Relaxed structures from a DFT study of O on C's site at the 90° Shockley partial in C (Fd-3m)

They can include metastable forms and reference structures, such as a clean host or a free molecule. Learned potentials proposed many of the starting structures, and made any amorphous part.

The defect in the perfect supercell (C575O, charge +1, net moment 1 μB), relaxed in r2SCAN:
576
Lattice="13.0796 -12.3316 0 13.0796 12.3316 0 0 0 10.0687" pbc="T T T"
C 13.081 -10.789 0
C 14.532 -10.277 0
C 10.172 -8.734 0
C 14.528 -8.737 0.001
C 11.624 -8.221 0
C 15.978 -8.226 0.001
C 7.266 -6.68 0
C 11.622 -6.68 0
C 15.973 -6.685 0.002
C 8.719 -6.166 0
C 13.074 -6.166 0
C 17.42 -6.175 0.004
C 8.718 -4.624 0
C 13.072 -4.625 0.001
C 17.398 -4.63 0.015
C 5.815 -4.111 0
C 10.17 -4.11 0
C 14.522 -4.111 0.001
C 18.853 -4.125 0
C 5.815 -2.569 0
C 10.171 -2.568 0
C 14.527 -2.57 0
C 23.27 -2.559 0.007
C 2.911 -2.055 0
C 7.267 -2.055 0
C 11.624 -2.054 0
C 15.981 -2.056 0
C 2.909 -0.514 0
C 7.267 -0.513 0
C 11.625 -0.512 0
C 15.984 -0.515 0
C 24.713 -0.509 0.001
C 0.005 0.002 0.001
C 4.361 0 0
C 8.719 0.002 0
C 13.078 0 0
C 17.439 -0.003 -0.001
C 21.805 0.003 0
C 4.359 1.541 0
C 8.719 1.544 0
C 13.08 1.542 0
C 17.44 1.539 0
C 21.801 1.543 0
C 5.812 2.055 0
C 10.172 2.058 -0.001
C 14.533 2.054 0
C 18.893 2.052 0
C 23.254 2.057 0
C 5.808 3.596 0
C 10.174 3.6 -0.001
C 14.535 3.596 0
C 18.893 3.595 0
C 11.629 4.111 0
C 15.988 4.109 0
C 20.346 4.109 0
C 11.633 5.652 0.001
C 15.989 5.651 0
C 13.086 6.166 0
C 17.442 6.165 0
C 8.798 7.704 0.049
C 13.09 7.707 0.001
C 17.442 7.707 0
C 10.214 8.227 0.013
C 14.541 8.221 0
C 14.539 9.763 0
C 11.64 10.281 0.002
C 19.612 -4.63 1.247
C 21.07 -4.104 1.244
C 12.353 -10.276 1.259
C 12.351 -8.735 1.259
C 16.709 -8.737 1.259
C 9.445 -8.221 1.259
C 13.802 -8.222 1.259
C 9.444 -6.68 1.258
C 13.799 -6.681 1.26
C 18.158 -6.682 1.259
C 6.54 -6.167 1.258
C 10.896 -6.166 1.259
C 15.249 -6.168 1.261
C 19.614 -6.166 1.257
C 6.541 -4.625 1.258
C 10.896 -4.624 1.259
C 15.244 -4.626 1.264
C 7.992 -4.11 1.258
C 12.347 -4.11 1.259
C 16.691 -4.113 1.266
C 3.637 -2.569 1.259
C 7.993 -2.568 1.258
C 12.349 -2.568 1.259
C 16.707 -2.572 1.258
C 21.081 -2.569 1.257
C 5.089 -2.055 1.258
C 9.445 -2.054 1.258
C 13.803 -2.055 1.259
C 18.166 -2.061 1.256
C 22.535 -2.052 1.261
C 0.731 -0.513 1.259
C 5.088 -0.514 1.258
C 9.446 -0.512 1.258
C 13.805 -0.514 1.258
C 18.166 -0.519 1.257
C 22.531 -0.511 1.26
C 2.183 0 1.259
C 6.54 0.001 1.258
C 10.899 0.002 1.258
C 15.258 -0.001 1.258
C 19.621 -0.007 1.257
C 23.984 0.002 1.259
C 2.18 1.541 1.259
C 6.539 1.542 1.258
C 10.899 1.544 1.258
C 15.26 1.54 1.258
C 19.621 1.538 1.257
C 23.981 1.543 1.259
C 3.632 2.054 1.259
C 7.992 2.058 1.258
C 12.353 2.056 1.258
C 16.713 2.053 1.258
C 21.073 2.054 1.259
C 7.991 3.601 1.257
C 12.355 3.597 1.259
C 16.714 3.595 1.258
C 21.072 3.596 1.258
C 5.082 4.109 1.259
C 9.445 4.115 1.255
C 13.809 4.11 1.258
C 18.167 4.108 1.258
C 9.45 5.659 1.26
C 13.811 5.651 1.259
C 18.168 5.65 1.258
C 10.908 6.167 1.26
C 15.264 6.165 1.259
C 10.924 7.708 1.27
C 15.265 7.707 1.259
C 12.369 8.223 1.263
C 16.717 8.22 1.259
C 12.363 9.765 1.261
C 13.814 10.278 1.26
C 13.08 -10.79 2.517
C 14.533 -10.277 2.517
C 10.172 -8.735 2.517
C 14.53 -8.736 2.517
C 11.624 -8.221 2.517
C 15.983 -8.222 2.517
C 7.266 -6.681 2.517
C 11.622 -6.68 2.517
C 15.98 -6.681 2.518
C 8.718 -6.166 2.517
C 13.074 -6.166 2.518
C 17.434 -6.167 2.518
C 8.718 -4.624 2.517
C 13.072 -4.624 2.519
C 17.433 -4.627 2.517
C 5.815 -4.111 2.517
C 10.17 -4.11 2.517
C 14.523 -4.111 2.519
C 18.891 -4.112 2.514
C 5.815 -2.569 2.517
C 10.171 -2.568 2.517
C 14.528 -2.569 2.518
C 18.892 -2.572 2.515
C 23.259 -2.568 2.519
C 2.911 -2.055 2.517
C 7.267 -2.055 2.517
C 11.624 -2.054 2.517
C 15.983 -2.056 2.517
C 20.346 -2.057 2.516
C 2.909 -0.513 2.517
C 7.267 -0.513 2.517
C 11.625 -0.512 2.517
C 15.985 -0.515 2.517
C 20.348 -0.517 2.516
C 24.71 -0.512 2.518
C 0.003 0.001 2.517
C 4.362 0 2.517
C 8.719 0.002 2.517
C 13.078 0.001 2.517
C 17.44 -0.003 2.517
C 21.801 0 2.517
C 4.36 1.542 2.517
C 8.719 1.544 2.517
C 13.079 1.542 2.517
C 17.44 1.538 2.517
C 21.8 1.541 2.517
C 5.813 2.056 2.517
C 10.172 2.058 2.516
C 14.533 2.054 2.517
C 18.893 2.051 2.517
C 23.253 2.055 2.517
C 5.811 3.597 2.517
C 10.173 3.601 2.517
C 14.535 3.596 2.517
C 18.894 3.594 2.517
C 7.265 4.112 2.517
C 11.628 4.111 2.517
C 15.988 4.109 2.517
C 20.346 4.109 2.517
C 7.264 5.653 2.516
C 11.631 5.651 2.518
C 15.989 5.65 2.517
C 8.719 6.167 2.516
C 13.085 6.165 2.518
C 17.442 6.164 2.517
C 8.727 7.705 2.516
C 13.09 7.707 2.519
C 17.443 7.706 2.517
C 10.181 8.223 2.519
C 14.54 8.221 2.518
C 14.539 9.763 2.518
C 11.633 10.278 2.518
C 12.353 -10.276 3.776
C 12.351 -8.735 3.776
C 16.71 -8.735 3.776
C 9.445 -8.222 3.776
C 13.803 -8.222 3.776
C 9.444 -6.68 3.776
C 13.801 -6.68 3.776
C 18.162 -6.68 3.776
C 6.54 -6.167 3.776
C 10.896 -6.166 3.776
C 15.254 -6.167 3.776
C 19.617 -6.166 3.776
C 6.541 -4.625 3.776
C 10.895 -4.624 3.776
C 15.253 -4.626 3.776
C 19.617 -4.626 3.776
C 7.992 -4.11 3.776
C 12.346 -4.11 3.776
C 16.709 -4.112 3.776
C 21.071 -4.109 3.776
C 3.637 -2.569 3.776
C 7.993 -2.568 3.776
C 12.349 -2.568 3.776
C 16.711 -2.571 3.776
C 21.076 -2.57 3.776
C 5.089 -2.055 3.776
C 9.445 -2.054 3.776
C 13.803 -2.055 3.776
C 18.165 -2.058 3.776
C 22.53 -2.054 3.776
C 0.73 -0.513 3.776
C 5.088 -0.513 3.776
C 9.445 -0.512 3.776
C 13.805 -0.514 3.776
C 18.166 -0.517 3.776
C 22.529 -0.513 3.776
C 2.183 0 3.776
C 6.54 0.001 3.776
C 10.898 0.002 3.776
C 15.259 -0.001 3.776
C 19.62 -0.003 3.776
C 23.982 0.001 3.776
C 2.18 1.542 3.776
C 6.54 1.543 3.776
C 10.899 1.544 3.776
C 15.26 1.54 3.776
C 19.62 1.538 3.776
C 23.98 1.542 3.776
C 3.633 2.055 3.776
C 7.992 2.057 3.776
C 12.353 2.056 3.776
C 16.714 2.053 3.776
C 21.073 2.054 3.776
C 7.992 3.599 3.776
C 12.354 3.597 3.776
C 16.714 3.594 3.776
C 21.072 3.596 3.776
C 5.084 4.11 3.776
C 9.446 4.113 3.776
C 13.808 4.11 3.776
C 18.167 4.108 3.776
C 9.448 5.653 3.776
C 13.811 5.651 3.776
C 18.168 5.65 3.776
C 10.903 6.166 3.776
C 15.264 6.165 3.776
C 10.906 7.707 3.776
C 15.266 7.707 3.776
C 12.361 8.222 3.776
C 16.717 8.22 3.776
C 12.359 9.763 3.776
C 13.812 10.277 3.776
C 13.08 -10.79 5.034
C 14.533 -10.277 5.034
C 10.172 -8.735 5.034
C 14.53 -8.736 5.034
C 11.624 -8.221 5.034
C 15.983 -8.222 5.034
C 7.266 -6.681 5.034
C 11.622 -6.68 5.034
C 15.98 -6.681 5.033
C 8.718 -6.166 5.034
C 13.074 -6.166 5.033
C 17.434 -6.167 5.033
C 8.718 -4.624 5.034
C 13.072 -4.624 5.032
C 17.433 -4.627 5.034
C 5.815 -4.111 5.034
C 10.17 -4.11 5.034
C 14.523 -4.111 5.032
C 18.891 -4.112 5.037
C 5.815 -2.569 5.034
C 10.171 -2.568 5.034
C 14.528 -2.569 5.034
C 18.892 -2.572 5.036
C 23.259 -2.568 5.032
C 2.911 -2.055 5.034
C 7.267 -2.055 5.034
C 11.624 -2.054 5.034
C 15.983 -2.056 5.034
C 20.346 -2.057 5.035
C 2.909 -0.513 5.034
C 7.267 -0.513 5.034
C 11.625 -0.512 5.034
C 15.985 -0.515 5.034
C 20.348 -0.517 5.035
C 24.71 -0.512 5.033
C 0.003 0.001 5.034
C 4.362 0 5.034
C 8.719 0.002 5.034
C 13.078 0.001 5.034
C 17.44 -0.003 5.035
C 21.801 0 5.034
C 4.36 1.542 5.034
C 8.719 1.544 5.035
C 13.079 1.542 5.034
C 17.44 1.538 5.035
C 21.8 1.541 5.034
C 5.813 2.056 5.034
C 10.172 2.058 5.035
C 14.533 2.054 5.034
C 18.893 2.051 5.035
C 23.253 2.055 5.034
C 5.811 3.597 5.034
C 10.173 3.601 5.035
C 14.535 3.596 5.034
C 18.894 3.594 5.035
C 7.265 4.112 5.035
C 11.628 4.111 5.034
C 15.988 4.109 5.034
C 20.346 4.109 5.034
C 7.264 5.653 5.035
C 11.631 5.651 5.033
C 15.989 5.65 5.034
C 8.719 6.167 5.035
C 13.085 6.165 5.034
C 17.442 6.164 5.034
C 8.727 7.705 5.035
C 13.09 7.707 5.032
C 17.443 7.706 5.034
C 10.181 8.223 5.033
C 14.54 8.221 5.033
C 14.539 9.763 5.033
C 11.633 10.278 5.033
C 12.353 -10.276 6.292
C 12.351 -8.735 6.292
C 16.709 -8.737 6.292
C 9.445 -8.221 6.293
C 13.802 -8.222 6.292
C 9.444 -6.68 6.293
C 13.799 -6.681 6.291
C 18.158 -6.682 6.292
C 6.54 -6.167 6.293
C 10.896 -6.166 6.292
C 15.249 -6.168 6.29
C 19.614 -6.166 6.294
C 6.541 -4.625 6.293
C 10.896 -4.624 6.292
C 15.244 -4.626 6.288
C 19.612 -4.63 6.304
C 7.992 -4.11 6.293
C 12.347 -4.11 6.292
C 16.691 -4.113 6.285
C 21.07 -4.103 6.308
C 3.637 -2.569 6.293
C 7.993 -2.568 6.293
C 12.349 -2.568 6.292
C 16.707 -2.572 6.293
C 21.081 -2.569 6.294
C 5.089 -2.055 6.293
C 9.445 -2.054 6.293
C 13.803 -2.055 6.292
C 18.166 -2.061 6.295
C 22.534 -2.052 6.29
C 0.731 -0.513 6.292
C 5.088 -0.514 6.293
C 9.446 -0.512 6.293
C 13.805 -0.514 6.293
C 18.166 -0.519 6.294
C 22.531 -0.511 6.291
C 2.183 0 6.292
C 6.54 0.001 6.293
C 10.899 0.002 6.293
C 15.258 -0.001 6.293
C 19.621 -0.007 6.294
C 23.984 0.002 6.292
C 2.18 1.541 6.292
C 6.539 1.542 6.293
C 10.899 1.544 6.293
C 15.26 1.54 6.293
C 19.621 1.538 6.294
C 23.981 1.543 6.292
C 3.632 2.054 6.292
C 7.992 2.058 6.293
C 12.353 2.056 6.293
C 16.713 2.053 6.293
C 21.073 2.054 6.293
C 7.991 3.601 6.294
C 12.355 3.597 6.293
C 16.714 3.595 6.293
C 21.072 3.596 6.293
C 5.082 4.109 6.292
C 9.445 4.115 6.296
C 13.809 4.11 6.293
C 18.167 4.108 6.293
C 9.45 5.659 6.291
C 13.811 5.651 6.292
C 18.168 5.65 6.293
C 10.908 6.167 6.292
C 15.264 6.165 6.292
C 10.924 7.708 6.281
C 15.265 7.707 6.292
C 12.369 8.223 6.288
C 16.717 8.22 6.293
C 12.363 9.765 6.29
C 13.814 10.278 6.292
C 15.973 -6.685 7.549
C 17.42 -6.175 7.547
C 17.398 -4.63 7.536
C 14.522 -4.111 7.55
C 23.27 -2.559 7.544
C 8.798 7.705 7.503
C 13.09 7.707 7.55
C 10.213 8.227 7.538
C 11.64 10.281 7.549
C 13.081 -10.789 7.551
C 14.532 -10.277 7.551
C 10.172 -8.734 7.551
C 14.528 -8.737 7.551
C 11.624 -8.221 7.551
C 15.978 -8.226 7.55
C 7.266 -6.68 7.551
C 11.622 -6.68 7.551
C 8.719 -6.166 7.551
C 13.074 -6.166 7.551
C 8.718 -4.624 7.551
C 13.072 -4.625 7.551
C 5.815 -4.111 7.551
C 10.17 -4.11 7.551
C 18.853 -4.125 7.551
C 5.815 -2.569 7.551
C 10.171 -2.568 7.551
C 14.527 -2.57 7.551
C 18.887 -2.582 7.559
C 2.911 -2.055 7.551
C 7.267 -2.055 7.551
C 11.624 -2.054 7.551
C 15.981 -2.056 7.551
C 20.352 -2.074 7.553
C 2.909 -0.514 7.551
C 7.267 -0.513 7.551
C 11.625 -0.512 7.551
C 15.984 -0.515 7.551
C 20.351 -0.515 7.556
C 24.713 -0.509 7.55
C 0.005 0.002 7.551
C 4.361 0 7.551
C 8.719 0.002 7.551
C 13.078 0 7.551
C 17.439 -0.003 7.551
C 21.805 0.003 7.551
C 4.359 1.541 7.551
C 8.719 1.544 7.551
C 13.08 1.542 7.551
C 17.44 1.539 7.551
C 21.801 1.543 7.551
C 5.812 2.055 7.551
C 10.172 2.058 7.552
C 14.533 2.054 7.551
C 18.893 2.052 7.551
C 23.254 2.057 7.551
C 5.808 3.596 7.551
C 10.174 3.6 7.552
C 14.535 3.596 7.551
C 18.893 3.595 7.551
C 7.263 4.115 7.553
C 11.629 4.111 7.551
C 15.988 4.109 7.551
C 20.346 4.109 7.551
C 7.254 5.661 7.555
C 11.633 5.652 7.55
C 15.989 5.651 7.551
C 8.716 6.176 7.566
C 13.086 6.166 7.551
C 17.442 6.165 7.551
C 17.442 7.707 7.551
C 14.541 8.221 7.551
C 14.539 9.763 7.551
C 12.355 -10.274 8.81
C 12.351 -8.734 8.81
C 16.702 -8.745 8.81
C 9.445 -8.221 8.81
C 13.802 -8.222 8.81
C 9.444 -6.68 8.81
C 13.799 -6.681 8.81
C 18.133 -6.71 8.81
C 6.54 -6.167 8.81
C 10.896 -6.166 8.81
C 15.25 -6.168 8.81
C 19.58 -6.179 8.81
C 19.339 -4.723 8.81
C 6.54 -4.625 8.81
C 10.896 -4.624 8.81
C 15.244 -4.626 8.81
C 7.993 -4.11 8.81
C 12.347 -4.11 8.81
C 16.69 -4.113 8.81
O 21.312 -4.027 8.81
C 3.637 -2.569 8.81
C 7.993 -2.568 8.81
C 12.349 -2.569 8.81
C 16.704 -2.572 8.81
C 21.123 -2.493 8.81
C 5.089 -2.055 8.81
C 9.445 -2.054 8.81
C 13.802 -2.055 8.81
C 18.162 -2.06 8.81
C 22.558 -2.029 8.81
C 0.731 -0.513 8.81
C 5.088 -0.513 8.81
C 9.446 -0.512 8.81
C 13.804 -0.514 8.81
C 18.165 -0.518 8.81
C 22.542 -0.495 8.81
C 2.182 -0.001 8.81
C 6.54 0.001 8.81
C 10.899 0.002 8.81
C 15.258 -0.001 8.81
C 19.62 -0.004 8.81
C 23.991 0.009 8.81
C 2.178 1.539 8.81
C 6.539 1.543 8.81
C 10.899 1.543 8.81
C 15.26 1.54 8.81
C 19.62 1.54 8.81
C 23.983 1.546 8.81
C 3.629 2.05 8.81
C 7.992 2.058 8.81
C 12.353 2.056 8.81
C 16.713 2.053 8.81
C 21.073 2.055 8.81
C 7.991 3.601 8.81
C 12.355 3.597 8.81
C 16.714 3.595 8.81
C 21.073 3.596 8.81
C 5.07 4.096 8.81
C 9.446 4.113 8.81
C 13.809 4.11 8.81
C 18.167 4.109 8.81
C 9.453 5.657 8.81
C 13.811 5.651 8.81
C 18.168 5.651 8.81
C 10.91 6.166 8.81
C 15.264 6.165 8.81
C 10.922 7.706 8.81
C 15.265 7.707 8.81
C 12.368 8.223 8.81
C 16.717 8.221 8.81
C 12.363 9.765 8.81
C 13.814 10.277 8.81
C 18.888 -2.582 10.06
C 20.352 -2.074 10.067
C 20.351 -0.515 10.063
C 7.263 4.115 10.067
C 7.254 5.661 10.065
C 8.716 6.176 10.054
